Relaxed structures from a DFT study of one Na atom on free-standing pristine monolayer GaS

They can include metastable forms and reference structures, such as a clean host or a free molecule. Learned potentials proposed many of the starting structures, and made any amorphous part.

A slab (Ga32NaS32, net moment 1 μB), relaxed in r2SCAN+rVV10:
65
Lattice="14.3082 0 0 -7.1541 12.3913 0 0 0 19" pbc="T T F"
S 1.796 1.041 6.281
S 5.369 1.028 6.31
S 8.936 1.037 6.325
S 12.508 1.035 6.276
S 3.572 4.139 6.312
S 7.153 4.131 6.322
S 10.721 4.136 6.316
S 0 4.15 6.285
S -1.792 7.229 6.322
S 1.785 7.228 6.314
S 5.362 7.226 6.324
S 8.942 7.221 6.313
S -3.56 10.318 6.284
S -0.003 10.328 6.317
S 3.562 10.32 6.288
S 7.148 10.319 6.278
Ga -0.009 2.081 7.315
Ga -5.354 11.345 7.317
Ga 5.355 11.356 7.314
Ga 3.594 2.073 7.373
Ga 7.138 2.075 7.4
Ga 10.74 2.071 7.375
Ga 5.367 5.149 7.4
Ga -1.787 5.153 7.383
Ga 1.785 5.166 7.379
Ga 8.935 5.163 7.393
Ga -3.59 8.27 7.383
Ga 0.005 8.264 7.39
Ga 3.568 8.265 7.383
Ga 7.166 8.265 7.374
Ga -1.792 11.36 7.38
Ga 1.789 11.353 7.385
Ga -0.016 2.113 9.736
Ga -5.327 11.32 9.734
Ga 5.33 11.341 9.748
Ga 3.645 2.1 9.8
Ga 7.137 2.077 9.833
Ga 10.696 2.093 9.807
Ga 5.369 5.144 9.831
Ga -1.79 5.154 9.814
Ga 1.789 5.168 9.824
Ga 8.934 5.161 9.838
Ga 7.164 8.211 9.805
Ga -3.588 8.264 9.816
Ga 0.005 8.262 9.82
Ga 3.566 8.26 9.818
Ga -1.787 11.361 9.825
Ga 1.784 11.351 9.817
S 1.772 1.025 10.829
S 12.528 1.023 10.842
S 7.148 10.34 10.839
S 5.363 1.025 10.917
S 8.94 1.03 10.907
S -0.001 4.119 10.893
S 3.566 4.133 10.915
S 7.154 4.132 10.922
S 10.73 4.131 10.91
S -1.794 7.226 10.895
S 1.786 7.228 10.904
S 5.359 7.23 10.906
S 8.943 7.229 10.913
S -3.587 10.332 10.895
S -0.002 10.326 10.903
S 3.586 10.333 10.893
Na 0.016 0.009 12.724

A slab (Ga32NaS32, net moment 1 μB), relaxed in r2SCAN+rVV10:
65
Lattice="14.3082 0 0 -7.1541 12.3913 0 0 0 19" pbc="T T F"
S 1.811 1.019 6.249
S 12.495 1.014 6.24
S 0.004 4.16 6.24
S 5.372 1.025 6.285
S 8.938 1.033 6.301
S 3.576 4.137 6.278
S 7.155 4.133 6.299
S 10.719 4.137 6.28
S -1.791 7.232 6.303
S 1.789 7.232 6.294
S 5.367 7.227 6.309
S 8.94 7.225 6.299
S -3.567 10.323 6.286
S -0.002 10.326 6.296
S 3.574 10.323 6.293
S 7.147 10.323 6.278
Ga -0.011 2.07 7.221
Ga 3.594 2.074 7.34
Ga 10.741 2.075 7.343
Ga -1.793 5.148 7.343
Ga 1.791 5.165 7.339
Ga -5.366 11.338 7.34
Ga 5.365 11.355 7.339
Ga 7.139 2.072 7.374
Ga 5.363 5.149 7.374
Ga 8.938 5.165 7.368
Ga -3.592 8.269 7.375
Ga 0.005 8.267 7.371
Ga 3.572 8.264 7.374
Ga 7.165 8.269 7.374
Ga -1.788 11.358 7.364
Ga 1.786 11.351 7.369
Ga -0.028 2.08 9.624
Ga 3.626 2.097 9.768
Ga 7.135 2.076 9.804
Ga 10.708 2.092 9.775
Ga -1.825 5.168 9.775
Ga 1.821 5.181 9.786
Ga 5.37 5.156 9.806
Ga 8.928 5.17 9.815
Ga -3.597 8.27 9.805
Ga 0.005 8.268 9.802
Ga 3.57 8.264 9.805
Ga 7.163 8.259 9.806
Ga -5.371 11.298 9.769
Ga 1.782 11.35 9.8
Ga 5.365 11.321 9.785
Ga -1.79 11.358 9.808
S 12.541 1.046 10.816
S 1.758 1.05 10.797
S -0.002 4.104 10.816
S 5.356 1.031 10.887
S 8.944 1.036 10.877
S 3.57 4.131 10.887
S 7.152 4.132 10.895
S 10.729 4.131 10.884
S -1.79 7.224 10.878
S 1.786 7.222 10.885
S 5.363 7.23 10.888
S 8.94 7.228 10.895
S -3.582 10.334 10.887
S -0.003 10.326 10.886
S 3.579 10.331 10.884
S 7.149 10.33 10.887
Na 0.031 2.045 12.76

A slab (Ga32NaS32, net moment 1 μB), relaxed in r2SCAN+rVV10:
65
Lattice="14.3082 0 0 -7.1541 12.3913 0 0 0 19" pbc="T T F"
S 1.786 0.989 6.286
S 5.38 0.99 6.288
S 8.94 1.004 6.328
S 12.503 0.99 6.287
S -0.007 4.106 6.277
S 3.582 4.107 6.282
S 7.162 4.103 6.317
S 10.723 4.104 6.318
S -1.795 7.2 6.327
S 1.787 7.212 6.293
S 5.366 7.199 6.329
S 8.94 7.196 6.323
S -3.571 10.293 6.311
S -0.004 10.297 6.319
S 3.576 10.296 6.318
S 7.144 10.294 6.312
Ga -0.02 2.032 7.318
Ga 3.594 2.03 7.321
Ga 1.785 5.139 7.316
Ga 7.139 2.04 7.388
Ga 10.743 2.039 7.388
Ga -1.789 5.119 7.377
Ga 5.369 5.117 7.379
Ga 8.942 5.137 7.396
Ga -3.595 8.238 7.401
Ga 0.005 8.233 7.387
Ga 3.568 8.235 7.387
Ga 7.169 8.237 7.402
Ga -5.366 11.306 7.375
Ga -1.792 11.329 7.383
Ga 1.787 11.319 7.394
Ga 5.363 11.329 7.382
Ga -0.054 2.021 9.738
Ga 3.628 2.018 9.739
Ga 7.144 2.04 9.821
Ga 10.738 2.041 9.819
Ga -1.833 5.146 9.808
Ga 5.413 5.144 9.811
Ga 8.941 5.139 9.841
Ga 1.785 5.171 9.752
Ga -3.599 8.237 9.832
Ga 0.002 8.237 9.82
Ga 3.571 8.24 9.822
Ga 7.172 8.236 9.833
Ga -5.365 11.245 9.801
Ga -1.79 11.323 9.829
Ga 1.788 11.32 9.824
Ga 5.362 11.323 9.828
S 1.785 1.018 10.832
S 0.012 4.094 10.844
S 3.562 4.095 10.843
S 5.355 1.006 10.9
S 8.941 1.005 10.9
S 12.527 1.006 10.899
S 7.155 4.097 10.918
S 10.73 4.099 10.915
S -1.788 7.2 10.908
S 1.787 7.185 10.897
S 5.36 7.2 10.91
S 8.94 7.196 10.924
S -3.573 10.299 10.919
S -0.002 10.296 10.907
S 3.575 10.296 10.908
S 7.145 10.301 10.919
Na 1.789 3.047 12.723

A slab (Ga32NaS32, net moment 1 μB), relaxed in r2SCAN+rVV10:
65
Lattice="14.3082 0 0 -7.1541 12.3913 0 0 0 19" pbc="T T F"
S -0.007 4.247 7.083
S -3.462 10.257 7.069
S 3.498 10.285 7.1
S 5.359 1.02 7.192
S 8.932 1.033 7.204
S 3.558 4.131 7.2
S 7.137 4.13 7.218
S 10.72 4.142 7.197
S -1.786 7.227 7.209
S 1.789 7.234 7.211
S 5.359 7.235 7.206
S 8.948 7.221 7.188
S 0.009 10.325 7.214
S 12.528 1.033 7.31
S 7.157 10.352 7.333
S 1.75 1.011 7.376
Ga 5.173 11.267 8.247
Ga 3.603 2.071 8.293
Ga 7.138 2.059 8.28
Ga 10.707 2.092 8.293
Ga -0.041 2.328 8.255
Ga -1.797 5.166 8.277
Ga 1.784 5.174 8.271
Ga 5.346 5.166 8.281
Ga 8.933 5.167 8.278
Ga 7.179 8.234 8.294
Ga -3.587 8.256 8.278
Ga 0 8.26 8.285
Ga 3.57 8.26 8.275
Ga -5.121 11.171 8.269
Ga -1.784 11.356 8.272
Ga 1.785 11.358 8.278
Na 0.063 0.006 9.501
Ga 3.603 2.071 10.707
Ga 7.138 2.059 10.721
Ga 10.707 2.092 10.707
Ga -0.04 2.328 10.744
Ga -1.797 5.166 10.72
Ga 1.784 5.175 10.728
Ga 5.346 5.166 10.72
Ga 8.933 5.167 10.723
Ga 7.179 8.234 10.705
Ga -3.587 8.255 10.721
Ga 0 8.259 10.715
Ga 3.57 8.26 10.724
Ga -5.121 11.17 10.731
Ga -1.785 11.356 10.728
Ga 1.785 11.358 10.722
Ga 5.173 11.267 10.753
S 1.751 1.011 11.624
S 12.528 1.034 11.689
S 7.157 10.351 11.667
S 5.359 1.02 11.808
S 8.933 1.033 11.797
S 3.558 4.131 11.8
S 7.137 4.13 11.782
S 10.721 4.142 11.803
S -1.786 7.226 11.79
S 1.79 7.234 11.789
S 5.359 7.236 11.794
S 8.948 7.222 11.812
S 0.009 10.325 11.786
S -0.007 4.247 11.916
S -3.462 10.256 11.931
S 3.498 10.284 11.899

A slab (Ga32NaS32, net moment 1 μB), relaxed in r2SCAN+rVV10:
65
Lattice="14.3082 0 0 -7.1541 12.3913 0 0 0 19" pbc="T T F"
S -3.451 10.243 7.043
S 5.34 1.043 7.226
S 8.933 1.044 7.221
S 3.56 4.148 7.237
S 7.14 4.134 7.234
S 10.735 4.145 7.233
S 0.001 4.228 7.159
S -1.764 7.226 7.198
S 5.355 7.232 7.209
S 8.951 7.224 7.238
S 1.798 7.253 7.245
S 0.013 10.339 7.24
S 3.539 10.325 7.176
S 7.116 10.321 7.229
S 1.745 1.078 7.342
S 12.54 1.067 7.342
Ga -5.202 11.236 8.075
Ga 7.135 2.066 8.304
Ga 10.694 2.092 8.322
Ga -1.789 5.199 8.302
Ga 1.79 5.194 8.319
Ga 5.352 5.18 8.305
Ga 8.934 5.158 8.31
Ga -3.56 8.25 8.3
Ga 7.161 8.245 8.31
Ga -0.006 8.267 8.305
Ga 3.592 8.273 8.302
Ga 5.267 11.32 8.288
Ga -1.797 11.361 8.281
Ga 1.788 11.378 8.305
Ga 3.589 2.099 8.358
Ga -0.031 2.3 8.363
Na 0.287 0.006 9.792
Ga -5.184 10.405 10.373
Ga 7.115 2.057 10.744
Ga 10.705 2.081 10.748
Ga 8.93 5.137 10.748
Ga 5.343 5.175 10.745
Ga 7.147 8.21 10.735
Ga -0.016 8.278 10.742
Ga 3.586 8.268 10.75
Ga -1.836 11.365 10.734
Ga 1.767 11.379 10.747
Ga 3.51 2.083 10.784
Ga -1.797 5.208 10.752
Ga 1.791 5.211 10.775
Ga -3.565 8.217 10.754
Ga 5.22 11.281 10.774
Ga 0.046 2.35 10.88
S 12.53 1.046 11.734
S 7.15 10.319 11.716
S 5.331 1.029 11.811
S 8.921 1.043 11.825
S 1.729 1.116 11.765
S 7.13 4.121 11.81
S 10.736 4.138 11.821
S 3.571 4.174 11.834
S 5.344 7.222 11.842
S 8.942 7.186 11.822
S 1.79 7.279 11.817
S -0.019 10.351 11.79
S -1.77 7.234 11.851
S -3.503 10.276 11.906
S 3.509 10.313 11.891
S -0.024 4.322 11.957
